Relaxed point defects in Bi2SiO5 (Cmc21)

Each is one defect in a periodic cell, named by the atoms that it adds and removes. Nearby atoms may have rearranged, and its site needn't be the most stable one. Unless it was free, the lattice is the bulk crystal's, which may come from another functional.

Ti in place of one Bi atom (Bi15O40Si8Ti, charge +1), loosely relaxed in r2SCAN:
64
Lattice="7.6182 2.7448 5.3403 7.6182 2.7448 -5.3403 0 10.9794 0" pbc="T T T"
O 7.423 5.756 -4.293
O 7.675 11.134 -4.244
O 9.096 3.887 -3.638
O 6.367 3.621 -3.173
Si 7.678 4.56 -3.18
O 6.231 9.221 -3.131
O 8.998 9.168 -3.106
Si 7.628 10.017 -3.004
Bi 5.051 7.008 -2.682
Bi 10.111 7.04 -2.585
Bi 5.01 12.491 -2.562
Bi 10.166 12.456 -2.571
O 7.77 5.313 -1.69
O 7.642 10.854 -1.577
O 3.811 5.526 -1.441
O 11.442 5.582 -1.422
O 3.821 8.311 -1.433
O 11.4 8.344 -1.424
O 11.409 11.074 -1.441
O 11.393 13.822 -1.412
O 3.66 2.746 -1.333
O 3.659 11.165 -1.282
O 1.349 4.589 -0.467
O 6.276 7.233 -0.508
O 13.832 10.134 -0.548
O 8.972 12.827 -0.514
Si 7.649 6.387 -0.396
O 9.021 7.237 -0.436
O 1.369 10.186 -0.404
O 6.206 12.732 -0.399
O 13.845 15.507 -0.439
Si 7.615 11.962 -0.331
Bi 5.033 3.908 0.019
Bi 2.52 6.657 0.027
Bi 5.182 9.301 0.036
Bi 10.127 3.961 0.093
Bi 12.719 6.709 0.07
Bi 10.119 9.452 0.072
Bi 12.705 12.215 0.084
Ti 2.911 1.049 0.305
O 7.581 5.509 0.999
O 7.712 11.126 1.093
O 3.791 2.483 1.183
O 3.783 5.335 1.222
O 3.835 8.133 1.241
O 11.42 10.9 1.212
O 11.441 5.438 1.288
O 11.411 8.156 1.251
O 3.874 10.851 1.256
O 11.404 13.674 1.331
O 8.939 3.654 2.215
O 6.269 9.222 2.22
O 6.174 3.692 2.273
Si 7.573 4.497 2.328
O 9.023 9.185 2.267
Si 7.656 10.036 2.356
Bi 5.093 6.997 2.733
Bi 10.094 7.003 2.728
Bi 5.158 12.542 2.811
Bi 10.067 12.585 2.839
O 7.597 5.431 3.697
O 7.692 10.929 3.76
Si 7.575 6.533 4.949
Si 7.659 12.017 5.041

Ti in place of one Bi atom (Bi15O40Si8Ti, charge -1, atomic moments summing to 1.7 μB), loosely relaxed in r2SCAN:
64
Lattice="7.6182 2.7448 5.3403 7.6182 2.7448 -5.3403 0 10.9794 0" pbc="T T T"
O 7.539 5.697 -4.237
O 7.744 11.172 -4.242
O 9.061 3.764 -3.342
O 6.284 3.681 -3.124
Si 7.663 4.517 -3.066
O 8.997 9.175 -3.132
O 6.236 9.272 -3.143
Si 7.646 10.042 -3.013
Bi 10.172 6.972 -2.656
Bi 10.16 12.546 -2.699
Bi 5.069 7.007 -2.645
Bi 5.01 12.445 -2.596
O 7.729 5.295 -1.595
O 7.664 10.862 -1.573
O 3.816 5.503 -1.453
O 11.433 8.311 -1.458
O 11.408 11.062 -1.452
O 3.656 2.679 -1.356
O 11.437 5.544 -1.419
O 3.799 8.281 -1.425
O 3.792 11.008 -1.368
O 11.398 13.807 -1.414
O 1.356 4.574 -0.455
O 6.253 7.217 -0.498
O 13.843 10.044 -0.507
O 8.948 12.859 -0.467
Si 7.64 6.417 -0.354
O 9.017 7.253 -0.428
O 1.351 10.255 -0.438
O 6.187 12.689 -0.389
O 13.836 15.502 -0.373
Si 7.621 11.96 -0.319
Bi 5.029 3.877 0.025
Bi 10.117 3.964 0.033
Bi 2.512 6.667 0.018
Bi 12.747 6.653 0.049
Bi 10.142 9.427 0.02
Bi 5.066 9.486 0.019
Bi 12.693 12.211 0.021
Ti 2.671 1.128 0.1
O 7.627 5.597 1.087
O 7.696 11.112 1.1
O 3.759 2.617 1.246
O 3.806 5.39 1.214
O 3.786 8.183 1.225
O 11.423 8.155 1.235
O 11.425 10.917 1.215
O 11.432 5.435 1.272
O 3.893 10.911 1.279
O 11.404 13.676 1.266
O 6.21 3.714 2.243
O 8.978 3.67 2.204
Si 7.606 4.503 2.344
O 9.002 9.173 2.265
O 6.239 9.272 2.316
Si 7.65 10.041 2.382
Bi 5.08 7.035 2.693
Bi 10.124 6.986 2.699
Bi 5.064 12.466 2.66
Bi 10.101 12.556 2.757
O 7.657 5.343 3.776
O 7.74 10.954 3.774
Si 7.606 6.481 4.997
Si 7.663 12.056 5.038

Ti in place of one Bi atom (Bi15O40Si8Ti, atomic moments summing to 0.9 μB), relaxed in r2SCAN:
64
Lattice="7.6182 2.7448 5.3403 7.6182 2.7448 -5.3403 0 10.9794 0" pbc="T T T"
O 7.531 5.678 -4.263
O 7.703 11.178 -4.244
O 9.13 3.785 -3.387
O 6.354 3.618 -3.153
Si 7.707 4.502 -3.1
O 8.997 9.184 -3.131
O 6.236 9.264 -3.132
Si 7.64 10.047 -3.011
Bi 10.143 12.531 -2.657
Bi 5.082 7.012 -2.647
Bi 10.132 7.019 -2.604
Bi 5.02 12.46 -2.581
O 7.744 5.288 -1.627
O 7.661 10.876 -1.577
O 3.821 5.503 -1.45
O 11.441 5.583 -1.423
O 3.808 8.288 -1.428
O 11.417 8.342 -1.441
O 11.415 11.08 -1.442
O 11.394 13.825 -1.408
O 3.638 2.665 -1.329
O 3.761 11.041 -1.327
O 1.365 4.553 -0.467
O 6.256 7.206 -0.506
O 13.847 10.071 -0.491
O 8.945 12.87 -0.469
Si 7.643 6.4 -0.376
O 9.013 7.252 -0.445
O 1.379 10.243 -0.417
O 6.183 12.7 -0.384
O 13.855 15.519 -0.45
Si 7.616 11.969 -0.318
Bi 5.036 3.887 0.039
Bi 2.52 6.657 0.031
Bi 5.1 9.413 0.039
Bi 10.146 9.45 0.04
Bi 12.703 12.206 0.045
Bi 10.113 3.957 0.068
Bi 12.741 6.677 0.077
Ti 2.844 1.125 0.163
O 7.621 5.563 1.052
O 7.709 11.114 1.095
O 3.749 2.566 1.216
O 3.804 5.361 1.224
O 3.808 8.141 1.235
O 11.418 8.157 1.239
O 11.428 10.908 1.221
O 11.444 5.435 1.291
O 3.857 10.847 1.267
O 11.404 13.672 1.292
O 6.197 3.693 2.224
O 8.965 3.662 2.221
Si 7.591 4.497 2.332
O 9.004 9.161 2.259
O 6.244 9.272 2.296
Si 7.657 10.04 2.374
Bi 5.094 7.037 2.728
Bi 10.104 7.01 2.711
Bi 5.091 12.503 2.738
Bi 10.092 12.556 2.783
O 7.604 5.376 3.735
O 7.753 10.954 3.764
Si 7.6 6.482 4.984
Si 7.676 12.054 5.031
